Relaxed structures: MnW on amorphous SiO2

The learned potential PET-MAD made the oxide and the electrode by melting and quenching. DFT then relaxed the atoms toward forces of 0.1 eV/Å.

A periodic stack of oxide and electrode (Mn44O68Si34W43), relaxed in r2SCAN:
189
Lattice="10.5 0 0 0 10.5 0 0 0 24.586" pbc="T T T"
O 8.766 3.081 0.206
Si 6.181 5.194 0.273
Si 3.411 6.305 0.387
O 4.928 9.983 0.527
O 7.49 10.335 0.562
O 2.592 4.925 0.676
O 4.948 6.079 0.745
Si 3.616 0.44 0.83
Si 10.351 7.468 0.757
O 8.73 7.559 0.835
O 0.24 5.894 0.926
O 0.607 3.22 1.291
O 7.337 5.33 1.388
O 2.886 7.413 1.404
O 2.447 10.007 1.413
Si 1.213 4.729 1.515
Si 9.571 2.719 1.551
O 9.329 1.133 1.945
O 3.826 1.619 1.921
O 0.547 8.334 1.944
Si 7.836 0.428 2.039
Si 7.92 6.717 1.951
Si 2.132 8.616 2.144
O 6.854 1.672 2.343
O 6.663 7.543 2.542
O 8.997 3.653 2.736
O 1.426 4.869 3.134
O 9.022 6.544 3.112
O 5.221 3.486 3.273
O 7.552 9.853 3.264
Si 4.034 2.306 3.377
Si 6.339 2.34 3.731
O 2.65 8.676 3.666
Si 6.726 8.534 3.811
O 2.614 2.714 4.026
O 5.094 1.383 4.301
Si 8.943 3.618 4.351
Si 1.518 3.874 4.428
O 5.232 8.711 4.399
O 7.651 2.623 4.66
Si 8.883 6.558 4.718
O 0.006 3.281 4.764
Si 3.697 8.222 4.818
O 8.464 5.012 5.025
O 7.678 7.735 4.964
O 3.595 6.613 5.064
O 10.253 6.951 5.429
O 2.072 4.599 5.789
O 3.22 8.975 6.19
Si 3.358 5.747 6.497
Mn 7.878 8.153 6.975
W 6.77 0.074 7.352
W 10.324 7.253 7.367
W 1.69 9.097 7.593
Mn 1.329 4.492 7.692
Mn 4.185 8.039 7.729
Mn 9.528 4.395 7.962
Mn 5.312 6.064 8.034
W 9.385 9.841 8.068
Mn 7.993 6.065 8.176
W 4.111 3.849 8.326
W 8.434 1.971 8.351
Mn 6.409 8.156 8.416
Mn 5.55 1.692 8.747
W 2.259 6.553 8.675
W 6.695 3.943 8.852
Mn 4.913 9.962 8.94
Mn 0.736 0.519 9.125
Mn 0.491 2.814 9.102
Mn 10.358 5.839 9.403
Mn 8.627 8.03 9.435
Mn 7.313 10.38 9.554
W 2.818 1.493 9.883
Mn 4.581 7.387 9.915
W 2.841 9.233 9.852
W 0.375 8.483 9.986
Mn 4.618 5.199 10.239
W 2.266 4.109 10.293
W 8.9 3.706 10.387
W 7.381 6.199 10.521
Mn 7.028 2.007 10.622
W 9.371 0.789 10.72
Mn 4.724 2.915 10.768
W 6.439 8.557 11.026
W 5.057 0.297 11.147
Mn 2.599 6.602 11.145
Mn 9.911 6.524 11.385
W 0.408 2.6 11.802
W 6.377 4.328 12.036
W 1.19 10.382 11.965
W 9.035 8.767 12.123
Mn 5.02 6.666 12.177
Mn 7.415 0.178 12.393
Mn 1.158 8.002 12.431
W 3.814 8.746 12.44
Mn 3.763 4.628 12.506
Mn 9.019 4.74 12.461
W 3.212 2.153 12.576
Mn 5.888 1.961 12.682
W 1.145 5.037 12.683
Mn 8.214 2.522 12.777
Mn 7.584 6.778 12.989
Mn 9.539 0.812 13.401
Mn 6.344 8.679 13.494
W 2.633 6.826 13.967
W 9.772 6.594 14.149
W 4.999 0.147 14.151
W 1.294 1.407 14.394
Mn 7.733 4.7 14.389
W 5.378 5.762 14.366
Mn 2.661 9.858 14.355
W 10.076 3.461 14.474
W 0.309 9.22 14.492
Mn 8.394 9.188 14.495
Mn 7.314 0.781 14.642
W 5.371 3.082 14.581
W 2.702 3.957 14.662
W 4.601 8.108 15.323
Mn 9.664 0.974 15.629
Mn 3.44 1.617 15.596
Mn 7.707 2.66 15.568
Mn 7.357 7.061 15.562
Mn 0.947 5.467 15.714
W 6.693 9.288 16.335
W 9.076 4.935 16.446
W 9.696 7.662 16.412
W 1.947 8.069 16.365
Mn 3.94 10.129 16.451
Mn 1.667 10.491 16.526
W 6.267 4.501 16.611
W 3.525 5.691 16.564
W 1.158 3.076 16.692
W 5.813 1.283 16.802
Mn 9.292 2.605 17.169
W 3.992 3.258 17.208
Mn 5.718 6.74 17.176
Mn 1.237 6.174 17.617
O 6.322 1.196 18.606
Si 6.498 8.906 18.942
O 8.73 2.096 18.968
O 1.682 1.973 19.073
O 5.937 7.268 19.096
Si 10.443 2.164 19.274
O 4.134 2.839 19.471
O 1.124 5.893 19.617
Si 7.29 1.873 19.671
O 6.681 3.334 20.003
O 5.488 9.689 20.107
Si 2.765 2.289 20.226
O 10.346 3.592 20.184
O 7.693 8.913 20.203
O 4.857 5.233 20.279
O 10.373 0.929 20.397
Si 5.187 3.681 20.458
Si 5.847 6.485 20.531
Si 0.998 4.556 20.697
Si 1.254 6.922 20.945
O 7.322 0.932 20.99
O 2.282 3.633 21.003
O 7.295 5.92 20.982
O 2.74 7.487 20.975
Si 6.756 9.894 21.148
O 0.213 8.099 21.209
O 3.176 1.14 21.262
O 5.206 7.413 21.691
O 0.951 5.634 21.926
Si 10.276 0.699 21.978
O 4.926 3.236 21.993
Si 3.729 7.813 22.214
O 9.323 9.948 22.427
Si 7.987 5.946 22.451
O 1.184 0.166 22.563
Si 2.776 0.305 22.598
O 7.386 2.997 22.627
O 8.618 7.399 22.619
Si 9.845 8.412 22.559
O 3.541 9.375 22.587
O 9.893 2.123 22.667
O 9.103 4.781 22.725
O 6.511 9.592 22.748
Si 5.911 2.825 23.214
Si 8.857 3.239 23.194
O 6.768 5.789 23.484
O 3.307 6.863 23.455
O 5.751 1.316 23.643
O 0.246 8.106 23.892
O 3.128 1.055 23.99
Si 6.203 10.368 24.152
O 5.675 3.7 24.547

A periodic stack of oxide and electrode (Mn44O68Si34W43), relaxed in r2SCAN:
189
Lattice="10.5 0 0 0 10.5 0 0 0 27.0416" pbc="T T T"
O 5.355 5.867 0.185
O 6.687 8.167 0.161
Si 3.047 8.892 0.28
Si 4.988 4.339 0.569
O 6.403 3.595 0.829
O 9.031 4.322 0.889
Si 10.427 5.172 0.877
O 6.878 0.186 0.971
O 1.243 4.219 1.027
Si 5.621 7.261 0.967
O 4.226 8.074 1.028
O 2.615 10.061 1.292
Si 7.764 3.706 1.706
O 3.914 4.357 1.782
O 2.563 2.122 1.999
Si 2.428 3.732 2.037
O 10.3 6.23 2.099
O 8.139 2.21 2.178
O 8.992 10.2 2.241
Si 7.692 0.66 2.288
O 6.229 6.949 2.443
Si 2.423 0.592 2.511
O 0.923 0.373 3.03
O 7.385 4.609 3.001
Si 10.131 10.007 3.364
O 2.003 4.306 3.465
O 10.427 8.441 3.526
Si 7 6.075 3.581
Si 10.025 6.878 3.559
O 3.455 0.282 3.721
O 6.878 0.492 3.688
O 8.444 6.74 3.974
O 0.554 6.182 4.605
O 9.526 0.188 4.684
Si 1.894 5.271 4.737
O 5.961 5.921 4.836
O 3.248 6.185 4.91
Si 6.598 0.508 5.287
Si 3.575 0.665 5.308
O 5.134 1.162 5.537
O 2.459 1.823 5.552
Si 4.647 6.3 5.741
O 6.724 9.542 5.941
Si 9.434 1.059 6.01
O 10.287 2.47 6.005
O 1.719 4.287 5.989
O 7.784 1.403 6.115
O 4.954 7.812 6.316
O 3.307 9.915 6.283
Si 1.49 2.738 6.528
O 4.413 5.463 7.13
O 9.933 0.108 7.186
Si 6.3 8.507 7.18
W 9.63 3.804 7.923
W 3.619 8.905 7.921
Mn 7.539 1.548 8.251
W 2.704 6.12 8.501
W 5.779 5.825 8.734
Mn 10.434 5.909 8.844
W 8.021 7.567 8.903
W 0.045 0.108 9.007
Mn 5.488 0.647 8.985
Mn 2.319 0.759 9.037
W 1.43 3.106 9.004
Mn 1.663 8.534 9.141
Mn 8.005 5 9.297
W 6.388 3.035 9.698
W 5.798 8.631 9.741
Mn 7.791 10.407 9.707
W 9.132 2.297 9.956
Mn 3.624 10.039 10.127
Mn 3.785 2.208 10.23
Mn 4.273 4.389 10.206
Mn 9.743 8.734 10.263
Mn 10.154 4.453 10.459
Mn 2.151 4.826 10.475
W 3.608 7.218 10.512
W 0.805 6.842 10.886
Mn 5.688 0.646 11.023
Mn 6.171 5.562 11.011
Mn 8.856 6.552 11.002
W 1.104 1.927 11.264
W 1.666 9.555 11.418
Mn 9.637 0.226 11.52
W 7.419 9.122 11.834
Mn 7.622 1.461 11.87
W 8.083 4.111 11.949
W 5.553 3.079 12.186
Mn 3.006 3.593 12.338
Mn 5.661 7.199 12.291
W 4.482 9.194 12.429
W 3.394 1.098 12.518
W 0.577 4.422 12.612
Mn 4.172 5.332 12.591
Mn 7.933 6.698 12.81
W 2.332 7.084 12.963
W 10.129 8.502 12.95
Mn 9.63 2.418 13.108
W 0.684 0.619 13.669
W 5.829 0.58 13.731
W 8.475 0.057 13.839
Mn 10.369 6.266 13.787
Mn 1.839 2.643 14.028
Mn 6.56 8.441 14.146
W 6.308 5.383 14.193
Mn 8.781 4.774 14.329
Mn 4.478 7.227 14.273
W 2.348 9.304 14.356
W 7.346 2.656 14.452
W 4.439 3.077 14.521
W 2.34 5.118 14.712
Mn 8.441 7.466 15.039
Mn 3.312 0.981 15.152
Mn 0.185 3.598 15.275
Mn 0.909 7.354 15.386
Mn 4.705 9.498 15.397
Mn 9.341 1.476 15.671
W 10.208 9.414 15.692
Mn 4.493 5.204 15.978
Mn 1.09 1.284 16.194
W 7.377 9.935 16.215
Mn 5.547 1.363 16.293
Mn 2.561 3.199 16.335
W 3.194 7.46 16.354
Mn 6.039 3.47 16.482
Mn 8.47 3.673 16.534
Mn 7.356 5.457 16.496
W 10 5.681 16.466
W 5.964 7.44 16.531
W 2.412 9.92 17.1
Mn 3.626 1.561 17.306
W 1.915 5.322 17.414
W 8.462 7.745 17.419
W 7.897 1.594 17.489
W 0.187 3.019 17.535
Mn 10.036 0.082 17.641
W 4.952 9.732 17.641
Mn 4.715 5.76 17.856
W 0.697 7.996 18.01
W 3.123 7.713 18.752
O 9.386 7.453 19.232
Si 0.588 9.434 20.143
O 0.633 2.853 20.326
O 1.629 0.204 20.606
O 10.43 5.51 20.643
O 9.614 10.123 20.649
Si 9.808 7.014 20.74
Si 10.344 4.018 21.221
O 0.44 8.095 21.212
Si 1.262 1.622 21.297
O 8.82 3.54 21.272
O 8.509 6.991 21.713
O 6.264 3.344 21.778
O 7.948 1.122 21.962
Si 9.334 0.277 22.104
O 2.471 2.42 22.06
Si 7.741 2.699 22.117
O 3.284 7.687 22.229
O 6.095 7.982 22.316
O 0.081 1.292 22.385
O 0.54 4.04 22.698
O 2.921 5.105 22.653
Si 7.357 7.075 22.835
Si 2.105 3.729 22.986
Si 4.657 8.168 23.034
O 6.725 5.638 23.169
Si 6.332 4.095 23.259
Si 2.989 6.534 23.415
O 9.205 9.809 23.38
O 4.522 9.685 23.545
O 7.664 3.214 23.69
O 5.016 3.843 24.109
O 4.386 6.999 24.187
O 7.958 7.702 24.205
O 2.467 3.36 24.516
O 1.793 6.608 24.499
Si 9.006 8.857 24.668
O 4.179 1.424 24.85
Si 3.972 2.999 25.002
Si 4.538 10.375 25.007
O 10.412 8.223 25.114
O 6 10.229 25.631
Si 0.929 7.166 25.77
O 3.489 9.608 25.948
O 8.45 9.649 25.974
O 4.187 3.506 26.495
O 0.115 5.975 26.516
Si 7.023 9.683 26.74
O 1.855 7.875 26.903

A periodic stack of oxide and electrode (Mn44O68Si34W43), relaxed in r2SCAN:
189
Lattice="10.5 0 0 0 10.5 0 0 0 27.5259" pbc="T T T"
O 4.871 2.306 0.47
Si 9.308 8.412 0.955
O 7.903 9.159 1.229
O 2.787 1.035 1.302
Si 6.394 9.68 1.33
O 10.334 9.491 1.553
O 9.608 7.015 1.761
Si 5.347 2.061 1.991
O 6.125 0.643 2.065
O 5.711 8.486 2.162
O 0.634 1.213 2.443
O 1.657 6.754 2.576
Si 2.235 1.498 2.819
O 5.949 3.394 2.759
Si 10.195 10.494 2.797
O 3.761 5.032 2.867
Si 0.087 6.401 2.913
O 3.96 2.29 2.989
O 10.494 4.79 3.069
O 8.707 0.549 3.258
Si 2.948 6.321 3.466
O 1.734 2.886 3.646
Si 4.534 3.795 3.571
O 4.003 7.504 3.715
Si 5.518 8.045 3.676
O 2.655 0.292 3.888
Si 0.332 3.585 4.114
O 0.227 9.715 4.119
O 9.409 2.812 4.315
O 6.56 6.959 4.338
O 10.123 6.982 4.36
Si 8.555 1.468 4.607
O 5.721 9.379 4.596
O 2.361 5.98 4.91
O 6.987 1.706 5.066
O 4.52 3.958 5.149
Si 2.996 0.172 5.457
O 4.184 1.298 5.636
O 0.718 4.081 5.629
Si 0.052 10.1 5.672
O 9.355 0.692 5.812
Si 9.948 7.176 5.945
Si 6.808 6.708 5.952
Si 5.73 1.54 6.107
O 3.708 9.349 6.125
O 1.508 0.179 6.24
Si 1.695 5.252 6.168
Si 5.336 9.265 6.18
O 8.418 6.677 6.332
O 6.069 5.385 6.433
O 10.129 8.718 6.381
O 6.043 7.937 6.721
Si 4.804 4.382 6.813
O 0.632 6.372 6.782
O 6.027 0.097 6.908
O 5.602 2.836 7.077
O 2.995 4.813 7.07
W 9.844 2.571 8.849
W 1.108 10.486 8.92
Mn 3.617 4.702 9.009
W 8.998 6.064 8.986
W 6.224 0.083 9.155
W 5.429 2.986 9.249
Mn 1.27 7.074 9.24
Mn 8.005 4.071 9.55
W 9.008 10.462 9.538
W 3.627 0.542 9.709
Mn 10.002 8.117 9.741
W 5.941 5.491 9.819
W 4.212 8.401 9.826
Mn 7.42 1.91 9.879
Mn 1.278 1.987 10.013
W 7.248 8.358 10.175
W 0.346 4.601 10.269
Mn 1.891 8.84 10.449
Mn 3.064 3.112 10.521
Mn 3.218 6.234 10.604
Mn 9.483 2.425 11.135
W 8.458 6.196 11.407
Mn 5.545 7.024 11.503
W 5.184 1.606 11.574
Mn 5.353 9.623 11.57
W 0.124 0.271 11.707
W 0.878 6.788 11.721
Mn 9.442 8.633 11.738
Mn 2.666 0.441 11.85
W 7.732 0.396 11.848
Mn 4.8 4.429 11.806
W 7.353 3.68 11.862
Mn 3.279 8.532 12.212
Mn 1.083 2.615 12.255
Mn 2.271 4.585 12.288
Mn 7.379 8.41 12.669
Mn 3.35 2.525 12.991
W 9.958 4.555 12.97
Mn 3.642 6.44 12.952
Mn 1.134 8.916 13.047
W 6.474 5.729 13.549
W 9.066 1.917 13.728
W 5.3 8.264 13.728
W 3.984 0.147 13.94
W 5.975 2.533 13.914
W 9.348 7.128 13.93
Mn 6.622 0.021 14.066
W 9.178 9.797 14.144
W 1.261 1.008 14.214
W 1.469 6.338 14.236
W 3.948 4.541 14.338
Mn 8.078 4.124 14.684
W 1.472 3.708 14.77
Mn 3.23 8.308 14.779
Mn 7.209 8.124 15.202
Mn 3.651 2.248 15.36
W 1.086 8.834 15.429
Mn 9.96 5.307 15.762
Mn 7.659 1.771 15.922
Mn 9.935 2.863 15.858
Mn 5.931 3.914 15.94
W 4.856 6.547 15.878
Mn 5.357 1.1 16.088
Mn 7.541 6.005 16.08
Mn 5.201 9.33 16.113
Mn 2.856 10.486 16.306
Mn 7.569 10.085 16.419
W 10.201 0.38 16.533
W 9.267 7.985 16.582
Mn 1.746 2.099 16.674
W 1.673 6.227 16.839
W 3.533 4.077 17.115
Mn 3.299 8.117 17.165
W 8.247 4.004 17.32
W 0.641 3.799 17.722
W 6.445 8.103 17.736
Mn 5.998 2.635 17.772
Mn 9.798 5.986 17.794
Mn 3.866 1.747 17.866
W 5.946 5.432 17.925
Mn 6.372 0.221 18.137
W 1.05 8.832 18.089
W 8.662 1.645 18.202
Mn 3.649 6.252 18.257
Mn 9.005 9.617 18.298
W 3.998 9.932 18.375
W 1.28 0.822 18.589
O 7.66 0.408 19.791
Si 0.327 9.53 20.383
O 0.632 0.76 20.747
O 6.785 8.562 20.697
Si 7.798 9.844 21.021
O 9.334 9.338 21.09
O 4.176 8.861 21.356
O 5.292 6.407 21.518
O 1.345 8.956 21.536
Si 5.58 8.021 21.632
O 2.751 6.761 21.686
O 1.241 2.985 21.995
Si 2.727 8.355 21.999
Si 0.759 1.453 22.205
O 3.488 4.373 22.26
Si 3.97 5.907 22.344
O 7.376 10.33 22.537
Si 2.08 3.967 22.974
O 9.926 1.264 23.18
O 6.029 8.238 23.177
O 1.694 0.676 23.337
O 1.202 5.278 23.412
O 2.8 8.543 23.612
Si 6.913 9.431 23.82
O 4.155 6.333 23.916
Si 0.404 0.646 24.381
O 2.423 3.215 24.364
O 8.159 8.764 24.627
Si 3.361 7.513 24.725
O 10.165 6.956 24.79
O 5.933 10.233 24.848
Si 0.893 5.884 24.901
O 0.046 9.692 24.982
Si 9.589 8.403 25.297
O 2.146 6.748 25.489
O 0.552 1.771 25.556
Si 1.502 3.098 25.693
O 0.701 4.531 25.835
O 4.216 8.403 25.773
Si 4.899 9.854 26.049
O 3.785 0.516 26.348
O 2.505 2.822 26.927
O 9.463 8.217 26.9
O 5.774 9.739 27.394
Si 3.453 1.64 27.485
